Relaxed structures from a DFT study of Mn at the coincidence interface of Mo(110) with O-terminated α-quartz SiO2(0001)

They can include metastable forms and reference structures, such as a clean host or a free molecule. Learned potentials proposed many of the starting structures, and made any amorphous part.

A periodic cell (MnMo100O72Si30, net moment 2.6 μB), relaxed in r2SCAN with the first 35 atoms held:
203
Lattice="-5.4572 7.7176 0 -11.8239 -5.1451 0 0.0711 -0.8247 23.7967" pbc="T T T"
Mo -11.497 -1.322 0.016
Mo -6.066 6.372 0.036
Mo -10.755 -3.882 0.142
Mo -14.227 -1.244 0.085
Mo -3.311 -1.147 0.101
Mo -9.755 1.146 0.109
Mo -10.728 4.047 0.104
Mo -8.928 -1.288 0.152
Mo -15.163 1.236 0.177
Mo -4.249 1.394 0.173
Mo -5.194 3.97 0.153
Si -12.531 -2.792 21.05
Si -7.523 -2.19 21.165
Si -2.848 -1.933 21.163
Si -14.877 1.474 21.179
Si -10.098 1.715 21.177
Si -5.642 1.717 21.191
O -11.284 -2.181 21.86
O -13.486 1.748 22.001
O -7.02 1.66 22.048
O -8.462 -3.113 22.134
O -4.182 -2.129 22.053
O -1.855 1.932 22.136
O -6.837 -1.115 22.19
O -10.925 0.724 22.181
O -9.459 2.805 22.216
O -1.784 -1.354 22.317
O -4.506 1.902 22.337
O -16.039 1.476 22.351
Mo -13.236 3.101 23.634
Mo -7.103 0.399 23.694
Mo -1.542 0.508 23.728
Mo -12.432 0.595 23.664
Mo -7.851 2.904 23.659
Mo -5.852 -2.061 23.792
Mo -11.585 2.621 2.144
Mo -11.58 -5.102 2.21
Mo -9.722 -2.563 2.229
Mo -7.019 -2.511 2.249
Mo -13.32 0.015 2.229
Mo -10.667 0.047 2.243
Mo -7.888 -0.004 2.249
Mo -5.202 0.04 2.211
Mo -14.248 2.586 2.202
Mo -8.793 2.593 2.158
Mo -6.119 2.619 2.206
Mo -3.338 2.596 2.227
Mo -9.714 5.16 2.216
Mo -7.017 5.185 2.212
Mo -12.469 -2.541 2.258
Mo -2.427 0.03 2.285
Mo -4.252 5.176 2.265
Mo -9.737 1.321 4.44
Mo -10.62 3.882 4.434
Mo -7.913 3.885 4.448
Mo -10.629 -3.837 4.472
Mo -14.271 -1.25 4.485
Mo -11.542 -1.277 4.482
Mo -6.079 -1.266 4.454
Mo -3.365 -1.25 4.466
Mo -8.835 -1.243 4.46
Mo -15.18 1.324 4.456
Mo -12.445 1.318 4.464
Mo -7.005 1.315 4.456
Mo -4.272 1.316 4.474
Mo -1.544 1.318 4.47
Mo -13.351 3.889 4.455
Mo -5.183 3.878 4.471
Mo -6.086 6.449 4.482
Mo -11.541 -5.095 6.684
Mo -12.449 -2.537 6.698
Mo -9.721 -2.544 6.7
Mo -7.002 -2.549 6.664
Mo -13.362 0.015 6.685
Mo -10.635 0.029 6.702
Mo -7.903 0.024 6.677
Mo -5.173 0.038 6.684
Mo -2.448 0.042 6.712
Mo -14.277 2.597 6.684
Mo -11.545 2.6 6.686
Mo -8.82 2.614 6.675
Mo -6.092 2.613 6.681
Mo -3.358 2.6 6.701
Mo -9.726 5.168 6.688
Mo -6.999 5.185 6.684
Mo -4.261 5.171 6.703
Mo -10.613 -3.806 8.924
Mo -14.271 -1.272 8.945
Mo -6.073 -1.29 8.9
Mo -8.849 -1.231 8.927
Mo -3.368 -1.247 8.923
Mo -15.173 1.322 8.901
Mo -12.447 1.314 8.88
Mo -9.71 1.318 8.921
Mo -7.025 1.332 8.874
Mo -13.361 3.879 8.944
Mo -10.619 3.872 8.933
Mo -5.167 3.935 8.932
Mo -6.085 6.473 8.875
Mo -11.555 -1.252 9.02
Mo -4.263 1.317 8.959
Mo -1.515 1.33 9.004
Mo -7.914 3.901 8.953
Mo -5.215 -0.05 10.92
Mo -7.004 5.342 10.941
Mo -11.481 -5.109 11.023
Mo -7.828 0.024 10.963
Mo -13.402 0.081 11.049
Mo -11.532 2.476 10.952
Mn -6.01 2.482 11.05
Mo -7.108 -2.415 11.095
Mo -14.23 2.588 11.137
Mo -3.43 2.557 11.146
Mo -4.303 5.194 11.113
Mo -9.551 -2.476 11.228
Mo -10.805 -0.009 11.208
Mo -2.248 0.101 11.17
Mo -8.788 2.76 11.237
Mo -9.776 4.963 11.264
O -10.193 -4.119 12.511
O -14.705 -0.943 12.493
O -4.104 -0.869 12.492
O -8.887 0.821 12.568
O -7.146 2.848 12.628
O -12.721 2.703 12.71
O -5.788 5.073 12.658
O -5.898 -2.814 12.799
O -0.64 0.133 12.836
O -3.011 1.371 12.802
O -10.144 -1.358 12.868
O -12.425 -0.023 12.86
Si -6.46 3.953 13.612
Si -13.578 -0.764 13.72
Si -9.282 -0.268 13.73
Si -3.698 0.183 13.679
Si -11.952 3.703 13.732
Si -11.168 -4.703 13.756
O -13.071 -2.165 14.295
O -15.766 1.768 14.298
O -7.994 -0.907 14.472
O -10.757 2.959 14.54
O -5.305 3.234 14.476
O -4.954 0.656 14.572
O -7.531 4.61 14.619
O -2.649 -0.526 14.671
O -7.568 -3.463 14.814
O -10.191 0.414 14.869
O -14.175 -0.043 15.026
O -11.487 -3.908 15.124
Si -5.393 1.944 15.441
Si -8.055 5.828 15.53
Si -7.796 -2.067 15.592
Si -15.208 1.039 15.619
Si -10.524 1.79 15.636
Si -12.503 -2.772 15.671
O -4.062 -2.309 16.037
O -6.886 1.715 15.981
O -4.627 5.511 16.4
O -9.109 -2.174 16.496
O -6.546 -1.759 16.545
O -11.853 1.559 16.493
O -11.676 -1.736 16.594
O -1.877 1.819 16.602
O -14.413 1.969 16.68
O -9.332 2.173 16.651
O -4.451 2.233 16.698
O -7.125 6.134 16.804
Si -5.109 -1.994 17.215
Si -7.866 1.89 17.248
Si -10.34 -1.904 17.491
Si -13.042 1.825 17.533
Si -3.097 2.322 17.544
Si -5.682 6.047 17.503
O -11.566 -5.391 18.046
O -4.703 -0.625 17.96
O -14.738 -1.315 18.079
O -7.791 0.539 18.14
O -7.454 3.144 18.177
O -10.54 4.496 18.267
O -10.118 -0.558 18.364
O -12.787 3.2 18.351
O -10.438 -3.131 18.515
O -13.097 0.609 18.59
O -3.252 1.376 18.835
O -5.789 5.075 18.775
Si -10.96 -4.468 19.216
Si -8.786 -0.17 19.205
Si -13.919 -0.594 19.275
Si -4.088 0.074 19.269
Si -11.524 3.67 19.252
Si -6.688 3.894 19.382
O -8.212 -1.515 19.872
O -10.865 2.364 19.917
O -12.975 -1.693 19.954
O -3.008 -0.871 19.983
O -15.196 2.571 20.035
O -5.654 2.943 20.155
O -12.142 -4.149 20.262
O -5.294 0.411 20.298
O -14.865 0.031 20.434
O -8.985 0.832 20.433
O -6.402 -3.123 20.509
O -7.752 4.436 20.473

A periodic cell (MnMo100O72Si30, net moment 3.4 μB), relaxed in r2SCAN with the first 35 atoms held:
203
Lattice="-5.4572 7.7176 0 -11.8239 -5.1451 0 0.0711 -0.8247 23.7967" pbc="T T T"
Mo -11.497 -1.322 0.016
Mo -6.066 6.372 0.036
Mo -10.755 -3.882 0.142
Mo -14.227 -1.244 0.085
Mo -3.311 -1.147 0.101
Mo -9.755 1.146 0.109
Mo -10.728 4.047 0.104
Mo -8.928 -1.288 0.152
Mo -15.163 1.236 0.177
Mo -4.249 1.394 0.173
Mo -5.194 3.97 0.153
Si -12.531 -2.792 21.05
Si -7.523 -2.19 21.165
Si -2.848 -1.933 21.163
Si -14.877 1.474 21.179
Si -10.098 1.715 21.177
Si -5.642 1.717 21.191
O -11.284 -2.181 21.86
O -13.486 1.748 22.001
O -7.02 1.66 22.048
O -8.462 -3.113 22.134
O -4.182 -2.129 22.053
O -1.855 1.932 22.136
O -6.837 -1.115 22.19
O -10.925 0.724 22.181
O -9.459 2.805 22.216
O -1.784 -1.354 22.317
O -4.506 1.902 22.337
O -16.039 1.476 22.351
Mo -13.236 3.101 23.634
Mo -7.103 0.399 23.694
Mo -1.542 0.508 23.728
Mo -12.432 0.595 23.664
Mo -7.851 2.904 23.659
Mo -5.852 -2.061 23.792
Mo -11.585 2.621 2.142
Mo -11.581 -5.105 2.21
Mo -9.724 -2.568 2.228
Mo -13.321 0.014 2.231
Mo -10.663 0.046 2.247
Mo -7.888 -0.006 2.248
Mo -5.2 0.038 2.212
Mo -14.245 2.586 2.199
Mo -8.791 2.592 2.159
Mo -6.118 2.617 2.208
Mo -3.337 2.592 2.229
Mo -9.711 5.156 2.216
Mo -7.017 5.183 2.213
Mo -12.468 -2.541 2.254
Mo -7.016 -2.511 2.255
Mo -2.426 0.028 2.285
Mo -4.251 5.176 2.265
Mo -9.74 1.319 4.438
Mo -10.615 3.878 4.444
Mo -10.624 -3.833 4.463
Mo -14.266 -1.253 4.481
Mo -11.542 -1.281 4.48
Mo -6.077 -1.274 4.451
Mo -3.361 -1.258 4.468
Mo -8.829 -1.242 4.467
Mo -15.185 1.32 4.461
Mo -12.443 1.318 4.463
Mo -7.004 1.314 4.459
Mo -4.27 1.309 4.475
Mo -1.539 1.31 4.474
Mo -13.351 3.882 4.455
Mo -7.909 3.881 4.456
Mo -5.179 3.874 4.466
Mo -6.081 6.444 4.482
Mo -11.547 -5.109 6.696
Mo -9.726 -2.553 6.698
Mo -12.447 -2.544 6.697
Mo -6.992 -2.549 6.672
Mo -13.36 0.011 6.68
Mo -10.637 0.032 6.702
Mo -7.905 0.019 6.67
Mo -5.162 0.023 6.696
Mo -2.438 0.023 6.697
Mo -14.277 2.6 6.683
Mo -11.547 2.599 6.689
Mo -8.815 2.607 6.69
Mo -6.08 2.598 6.678
Mo -3.355 2.598 6.702
Mo -9.721 5.166 6.691
Mo -6.988 5.171 6.695
Mo -4.258 5.162 6.696
Mo -10.619 -3.81 8.924
Mo -14.277 -1.272 8.932
Mo -6.07 -1.28 8.906
Mo -8.849 -1.239 8.911
Mo -15.177 1.308 8.89
Mo -12.46 1.315 8.88
Mo -9.717 1.303 8.924
Mo -7.007 1.327 8.896
Mo -4.218 1.27 8.891
Mo -13.372 3.876 8.945
Mo -10.622 3.882 8.95
Mo -7.92 3.866 8.934
Mo -6.077 6.472 8.878
Mo -11.571 -1.257 9.022
Mo -3.3 -1.285 8.986
Mo -1.528 1.331 9.017
Mo -5.174 3.899 8.957
Mo -11.546 2.474 10.943
Mo -11.484 -5.131 10.979
Mo -7.874 -0.011 10.968
Mo -5.201 0.046 10.961
Mo -5.964 2.42 11.036
Mn -7.059 5.245 11.027
Mo -7.114 -2.395 11.095
Mo -13.427 0.09 11.053
Mo -14.243 2.598 11.14
Mo -4.274 5.22 11.1
Mo -9.588 -2.479 11.227
Mo -10.785 -0.005 11.197
Mo -2.306 0.178 11.171
Mo -3.465 2.543 11.194
Mo -8.82 2.758 11.229
Mo -9.809 4.968 11.268
O -10.215 -4.112 12.519
O -14.7 -0.959 12.495
O -4.081 -0.835 12.503
O -8.918 0.812 12.575
O -5.804 5.091 12.608
O -12.729 2.744 12.688
O -7.21 2.909 12.661
O -5.89 -2.79 12.808
O -0.658 0.085 12.785
O -10.175 -1.365 12.873
O -12.442 0.022 12.86
O -2.979 1.401 12.864
Si -6.46 4.009 13.612
Si -11.203 -4.729 13.731
Si -13.574 -0.752 13.72
Si -9.304 -0.282 13.736
Si -3.694 0.21 13.707
Si -11.942 3.714 13.727
O -13.021 -2.138 14.281
O -15.785 1.749 14.275
O -8.009 -0.922 14.466
O -10.753 2.942 14.517
O -5.312 3.253 14.459
O -4.963 0.676 14.586
O -7.503 4.667 14.641
O -2.654 -0.494 14.71
O -7.549 -3.469 14.823
O -10.199 0.399 14.887
O -14.201 -0.058 15.028
O -11.548 -3.961 15.11
Si -5.416 1.972 15.437
Si -7.8 -2.073 15.592
Si -15.232 1.035 15.609
Si -10.535 1.786 15.632
Si -8.063 5.858 15.56
Si -12.517 -2.786 15.66
O -4.074 -2.304 16.035
O -6.915 1.743 15.962
O -4.66 5.523 16.39
O -9.117 -2.196 16.487
O -11.875 1.565 16.473
O -11.679 -1.779 16.606
O -6.558 -1.748 16.552
O -1.926 1.839 16.564
O -14.432 1.964 16.669
O -9.355 2.18 16.658
O -4.496 2.266 16.71
O -7.154 6.155 16.85
Si -5.12 -1.992 17.217
Si -7.881 1.904 17.243
Si -10.337 -1.918 17.494
Si -13.059 1.824 17.522
Si -3.125 2.335 17.534
Si -5.693 6.057 17.515
O -11.565 -5.382 18.05
O -4.707 -0.628 17.964
O -14.751 -1.309 18.082
O -7.794 0.552 18.133
O -7.46 3.156 18.171
O -12.796 3.194 18.346
O -10.552 4.494 18.264
O -10.111 -0.563 18.351
O -10.42 -3.131 18.535
O -13.103 0.606 18.579
O -3.258 1.376 18.819
O -5.783 5.078 18.782
Si -10.957 -4.467 19.223
Si -8.784 -0.167 19.199
Si -11.534 3.664 19.249
Si -13.922 -0.595 19.273
Si -4.088 0.075 19.268
Si -6.689 3.896 19.38
O -12.977 -1.697 19.949
O -8.205 -1.509 19.87
O -10.871 2.361 19.917
O -3.006 -0.866 19.986
O -15.193 2.569 20.037
O -5.659 2.94 20.151
O -12.141 -4.151 20.267
O -5.292 0.412 20.298
O -14.861 0.031 20.436
O -8.988 0.833 20.427
O -6.409 -3.129 20.507
O -7.753 4.436 20.471

A periodic cell (MnMo100O72Si30, net moment 3.2 μB), relaxed in r2SCAN with the first 35 atoms held:
203
Lattice="-5.4572 7.7176 0 -11.8239 -5.1451 0 0.0711 -0.8247 23.7967" pbc="T T T"
Mo -11.497 -1.322 0.016
Mo -6.066 6.372 0.036
Mo -10.755 -3.882 0.142
Mo -14.227 -1.244 0.085
Mo -3.311 -1.147 0.101
Mo -9.755 1.146 0.109
Mo -10.728 4.047 0.104
Mo -8.928 -1.288 0.152
Mo -15.163 1.236 0.177
Mo -4.249 1.394 0.173
Mo -5.194 3.97 0.153
Si -12.531 -2.792 21.05
Si -7.523 -2.19 21.165
Si -2.848 -1.933 21.163
Si -14.877 1.474 21.179
Si -10.098 1.715 21.177
Si -5.642 1.717 21.191
O -11.284 -2.181 21.86
O -13.486 1.748 22.001
O -7.02 1.66 22.048
O -8.462 -3.113 22.134
O -4.182 -2.129 22.053
O -1.855 1.932 22.136
O -6.837 -1.115 22.19
O -10.925 0.724 22.181
O -9.459 2.805 22.216
O -1.784 -1.354 22.317
O -4.506 1.902 22.337
O -16.039 1.476 22.351
Mo -13.236 3.101 23.634
Mo -7.103 0.399 23.694
Mo -1.542 0.508 23.728
Mo -12.432 0.595 23.664
Mo -7.851 2.904 23.659
Mo -5.852 -2.061 23.792
Mo -11.587 2.619 2.146
Mo -11.58 -5.104 2.209
Mo -9.725 -2.564 2.229
Mo -13.322 0.015 2.232
Mo -10.667 0.046 2.247
Mo -5.205 0.04 2.207
Mo -14.249 2.586 2.201
Mo -8.798 2.594 2.158
Mo -6.124 2.616 2.207
Mo -3.338 2.596 2.227
Mo -9.717 5.158 2.216
Mo -7.018 5.182 2.209
Mo -12.468 -2.543 2.253
Mo -7.02 -2.511 2.254
Mo -7.892 -0.005 2.252
Mo -2.429 0.029 2.284
Mo -4.255 5.175 2.262
Mo -9.746 1.322 4.444
Mo -10.627 3.879 4.444
Mo -10.632 -3.838 4.473
Mo -14.272 -1.257 4.472
Mo -11.546 -1.273 4.489
Mo -6.083 -1.273 4.458
Mo -3.369 -1.253 4.459
Mo -8.836 -1.241 4.467
Mo -15.18 1.316 4.461
Mo -12.45 1.318 4.467
Mo -7.01 1.315 4.45
Mo -4.276 1.311 4.473
Mo -1.543 1.317 4.464
Mo -13.357 3.885 4.454
Mo -7.923 3.882 4.453
Mo -5.186 3.876 4.463
Mo -6.089 6.443 4.476
Mo -11.547 -5.099 6.679
Mo -12.453 -2.538 6.698
Mo -9.725 -2.55 6.705
Mo -7.011 -2.546 6.67
Mo -13.36 0.02 6.693
Mo -10.642 0.033 6.7
Mo -7.925 0.028 6.685
Mo -5.185 0.032 6.676
Mo -2.443 0.023 6.696
Mo -14.281 2.603 6.688
Mo -11.557 2.599 6.698
Mo -8.826 2.603 6.686
Mo -6.1 2.604 6.678
Mo -3.356 2.601 6.692
Mo -9.734 5.161 6.69
Mo -7.001 5.174 6.683
Mo -4.262 5.166 6.689
Mo -10.628 -3.814 8.921
Mo -14.286 -1.274 8.936
Mo -6.085 -1.282 8.899
Mo -3.372 -1.256 8.913
Mo -8.864 -1.226 8.903
Mo -15.187 1.324 8.887
Mo -12.462 1.303 8.883
Mo -7.023 1.327 8.896
Mo -4.232 1.285 8.893
Mo -10.631 3.895 8.938
Mo -7.929 3.886 8.949
Mo -5.172 3.901 8.928
Mo -6.082 6.459 8.871
Mo -11.559 -1.268 9.031
Mo -9.781 1.332 8.995
Mo -1.518 1.321 9.003
Mo -13.368 3.876 8.971
Mo -5.216 0.042 10.948
Mo -7.002 5.313 10.933
Mo -11.485 -5.131 11.028
Mo -7.884 -0.014 10.976
Mo -13.427 0.091 11.001
Mo -5.975 2.434 11.036
Mn -11.501 2.519 11.038
Mo -7.127 -2.38 11.084
Mo -14.251 2.567 11.12
Mo -4.288 5.192 11.117
Mo -9.632 -2.486 11.217
Mo -10.768 -0.125 11.211
Mo -2.29 0.06 11.152
Mo -3.52 2.535 11.203
Mo -9.752 4.982 11.236
Mo -8.764 2.778 11.26
O -10.202 -4.119 12.506
O -14.695 -0.958 12.496
O -4.136 -0.836 12.503
O -8.965 0.813 12.565
O -12.722 2.686 12.646
O -5.884 -2.856 12.738
O -7.187 2.838 12.72
O -5.799 5.053 12.659
O -12.408 -0.008 12.797
O -0.636 0.106 12.834
O -2.961 1.368 12.822
O -10.152 -1.397 12.914
Si -13.548 -0.747 13.69
Si -9.301 -0.278 13.747
Si -3.684 0.198 13.691
Si -11.962 3.677 13.684
Si -6.457 3.961 13.652
Si -11.173 -4.709 13.756
O -13.016 -2.133 14.276
O -15.756 1.77 14.29
O -7.988 -0.891 14.47
O -10.777 2.934 14.507
O -5.283 3.246 14.495
O -4.927 0.672 14.599
O -2.639 -0.53 14.672
O -7.505 4.619 14.673
O -7.571 -3.456 14.755
O -10.204 0.398 14.893
O -14.139 -0.018 14.998
O -11.502 -3.922 15.126
Si -5.388 1.956 15.458
Si -7.793 -2.075 15.567
Si -15.192 1.04 15.608
Si -10.529 1.792 15.632
Si -8.046 5.844 15.557
Si -12.501 -2.765 15.66
O -6.889 1.724 15.974
O -4.052 -2.301 16.053
O -4.614 5.514 16.391
O -9.11 -2.192 16.468
O -6.546 -1.785 16.53
O -11.848 1.576 16.505
O -11.674 -1.751 16.606
O -1.903 1.841 16.563
O -9.331 2.193 16.632
O -14.406 1.972 16.673
O -4.476 2.248 16.735
O -7.115 6.166 16.825
Si -5.114 -1.994 17.219
Si -7.869 1.905 17.24
Si -10.325 -1.912 17.482
Si -13.043 1.833 17.539
Si -3.1 2.328 17.544
Si -5.662 6.051 17.504
O -11.54 -5.39 18.048
O -4.723 -0.621 17.963
O -14.731 -1.313 18.083
O -7.79 0.555 18.135
O -7.457 3.158 18.17
O -10.1 -0.563 18.346
O -10.543 4.498 18.274
O -12.793 3.207 18.359
O -10.412 -3.13 18.518
O -13.097 0.615 18.593
O -3.235 1.366 18.826
O -5.773 5.072 18.77
Si -10.947 -4.462 19.218
Si -8.779 -0.167 19.199
Si -13.916 -0.59 19.278
Si -4.087 0.074 19.266
Si -11.527 3.671 19.257
Si -6.683 3.898 19.377
O -8.199 -1.51 19.866
O -10.866 2.363 19.916
O -12.972 -1.688 19.959
O -3.012 -0.877 19.978
O -15.188 2.577 20.043
O -5.656 2.939 20.149
O -12.138 -4.144 20.254
O -5.288 0.413 20.298
O -14.867 0.033 20.433
O -8.988 0.829 20.43
O -6.401 -3.127 20.518
O -7.743 4.439 20.471

A periodic cell (MnMo100O72Si30, net moment 2.8 μB), relaxed in r2SCAN with the first 35 atoms held:
203
Lattice="-5.4572 7.7176 0 -11.8239 -5.1451 0 0.0711 -0.8247 23.7967" pbc="T T T"
Mo -11.497 -1.322 0.016
Mo -6.066 6.372 0.036
Mo -10.755 -3.882 0.142
Mo -14.227 -1.244 0.085
Mo -3.311 -1.147 0.101
Mo -9.755 1.146 0.109
Mo -10.728 4.047 0.104
Mo -8.928 -1.288 0.152
Mo -15.163 1.236 0.177
Mo -4.249 1.394 0.173
Mo -5.194 3.97 0.153
Si -12.531 -2.792 21.05
Si -7.523 -2.19 21.165
Si -2.848 -1.933 21.163
Si -14.877 1.474 21.179
Si -10.098 1.715 21.177
Si -5.642 1.717 21.191
O -11.284 -2.181 21.86
O -13.486 1.748 22.001
O -7.02 1.66 22.048
O -8.462 -3.113 22.134
O -4.182 -2.129 22.053
O -1.855 1.932 22.136
O -6.837 -1.115 22.19
O -10.925 0.724 22.181
O -9.459 2.805 22.216
O -1.784 -1.354 22.317
O -4.506 1.902 22.337
O -16.039 1.476 22.351
Mo -13.236 3.101 23.634
Mo -7.103 0.399 23.694
Mo -1.542 0.508 23.728
Mo -12.432 0.595 23.664
Mo -7.851 2.904 23.659
Mo -5.852 -2.061 23.792
Mo -11.585 2.619 2.143
Mo -11.582 -5.105 2.209
Mo -9.725 -2.566 2.225
Mo -13.321 0.013 2.232
Mo -10.664 0.044 2.246
Mo -7.89 -0.006 2.25
Mo -5.204 0.036 2.209
Mo -14.247 2.587 2.201
Mo -8.794 2.593 2.159
Mo -6.119 2.616 2.205
Mo -3.339 2.594 2.225
Mo -9.715 5.157 2.216
Mo -7.018 5.181 2.212
Mo -12.467 -2.543 2.255
Mo -7.019 -2.513 2.252
Mo -2.428 0.028 2.284
Mo -4.253 5.177 2.262
Mo -9.741 1.32 4.443
Mo -13.355 3.878 4.449
Mo -10.621 3.878 4.443
Mo -7.914 3.879 4.446
Mo -10.629 -3.839 4.474
Mo -14.266 -1.25 4.474
Mo -11.541 -1.279 4.482
Mo -6.08 -1.274 4.455
Mo -3.368 -1.257 4.463
Mo -8.83 -1.247 4.468
Mo -15.183 1.315 4.46
Mo -12.444 1.318 4.461
Mo -7.006 1.311 4.45
Mo -4.272 1.311 4.476
Mo -1.546 1.316 4.466
Mo -5.181 3.871 4.468
Mo -6.085 6.443 4.475
Mo -11.548 -5.101 6.683
Mo -9.723 -2.558 6.696
Mo -6.998 -2.551 6.679
Mo -12.453 -2.544 6.698
Mo -13.364 0.008 6.684
Mo -10.644 0.023 6.698
Mo -7.91 0.018 6.672
Mo -5.182 0.031 6.678
Mo -2.436 0.023 6.694
Mo -14.271 2.599 6.687
Mo -11.55 2.594 6.691
Mo -8.808 2.593 6.696
Mo -6.096 2.603 6.679
Mo -3.357 2.59 6.702
Mo -9.724 5.16 6.682
Mo -6.999 5.174 6.683
Mo -4.259 5.165 6.689
Mo -10.623 -3.815 8.928
Mo -14.287 -1.273 8.941
Mo -6.087 -1.306 8.882
Mo -3.39 -1.255 8.923
Mo -8.871 -1.24 8.903
Mo -15.187 1.318 8.896
Mo -12.448 1.305 8.884
Mo -9.71 1.306 8.932
Mo -6.97 1.31 8.938
Mo -4.219 1.289 8.888
Mo -10.618 3.866 8.945
Mo -7.926 3.893 8.937
Mo -5.174 3.911 8.921
Mo -6.085 6.458 8.867
Mo -11.573 -1.27 9.013
Mo -1.53 1.313 9.005
Mo -13.369 3.867 8.959
Mo -7.933 -0.014 10.935
Mo -7.01 5.312 10.945
Mo -11.495 -5.122 11.028
Mn -5.188 -0.005 10.997
Mo -13.431 0.072 11.048
Mo -11.527 2.447 10.958
Mo -5.982 2.511 11.011
Mo -7.116 -2.38 11.074
Mo -14.228 2.58 11.138
Mo -4.291 5.21 11.123
Mo -9.574 -2.484 11.228
Mo -10.811 -0.03 11.216
Mo -2.26 0.056 11.153
Mo -3.564 2.529 11.173
Mo -9.737 4.995 11.243
Mo -8.787 2.783 11.264
O -10.189 -4.121 12.505
O -14.711 -0.968 12.495
O -4.176 -0.853 12.469
O -8.939 0.823 12.563
O -12.722 2.695 12.704
O -7.175 2.839 12.72
O -5.801 5.073 12.675
O -5.905 -2.82 12.752
O -12.434 -0.043 12.849
O -0.633 0.133 12.844
O -3.004 1.342 12.772
O -10.154 -1.376 12.885
Si -13.586 -0.782 13.717
Si -9.304 -0.266 13.736
Si -3.727 0.176 13.654
Si -11.952 3.711 13.712
Si -6.457 3.967 13.657
Si -11.16 -4.702 13.758
O -13.081 -2.179 14.301
O -15.752 1.771 14.294
O -8.004 -0.885 14.475
O -10.757 2.972 14.525
O -5.284 3.257 14.505
O -2.674 -0.534 14.643
O -4.961 0.674 14.561
O -7.516 4.62 14.673
O -7.565 -3.441 14.788
O -10.214 0.419 14.87
O -14.177 -0.051 15.022
O -11.477 -3.908 15.128
Si -5.385 1.952 15.449
Si -8.062 5.852 15.544
Si -7.8 -2.055 15.583
Si -15.209 1.034 15.617
Si -10.529 1.805 15.628
Si -12.5 -2.779 15.675
O -6.88 1.725 15.986
O -4.065 -2.298 16.05
O -4.64 5.519 16.392
O -9.111 -2.177 16.488
O -6.551 -1.752 16.541
O -11.855 1.586 16.492
O -11.675 -1.736 16.594
O -1.866 1.808 16.615
O -9.33 2.181 16.637
O -14.416 1.962 16.68
O -4.442 2.215 16.709
O -7.132 6.19 16.81
Si -5.119 -1.987 17.221
Si -7.868 1.897 17.245
Si -10.338 -1.902 17.488
Si -13.046 1.829 17.535
Si -5.686 6.06 17.502
Si -3.088 2.315 17.552
O -4.714 -0.619 17.968
O -11.55 -5.389 18.052
O -14.734 -1.317 18.077
O -7.794 0.546 18.137
O -7.465 3.15 18.179
O -10.553 4.499 18.268
O -10.114 -0.557 18.36
O -12.798 3.2 18.361
O -10.432 -3.126 18.517
O -13.091 0.606 18.585
O -3.247 1.376 18.847
O -5.798 5.076 18.764
Si -10.953 -4.462 19.22
Si -8.784 -0.168 19.203
Si -13.917 -0.593 19.272
Si -4.089 0.074 19.274
Si -11.53 3.669 19.256
Si -6.691 3.895 19.38
O -8.206 -1.513 19.869
O -10.865 2.364 19.915
O -12.975 -1.691 19.956
O -3.009 -0.876 19.98
O -15.191 2.579 20.043
O -5.656 2.94 20.15
O -12.14 -4.148 20.261
O -5.293 0.409 20.304
O -14.866 0.035 20.427
O -8.986 0.831 20.433
O -6.402 -3.127 20.515
O -7.748 4.435 20.477
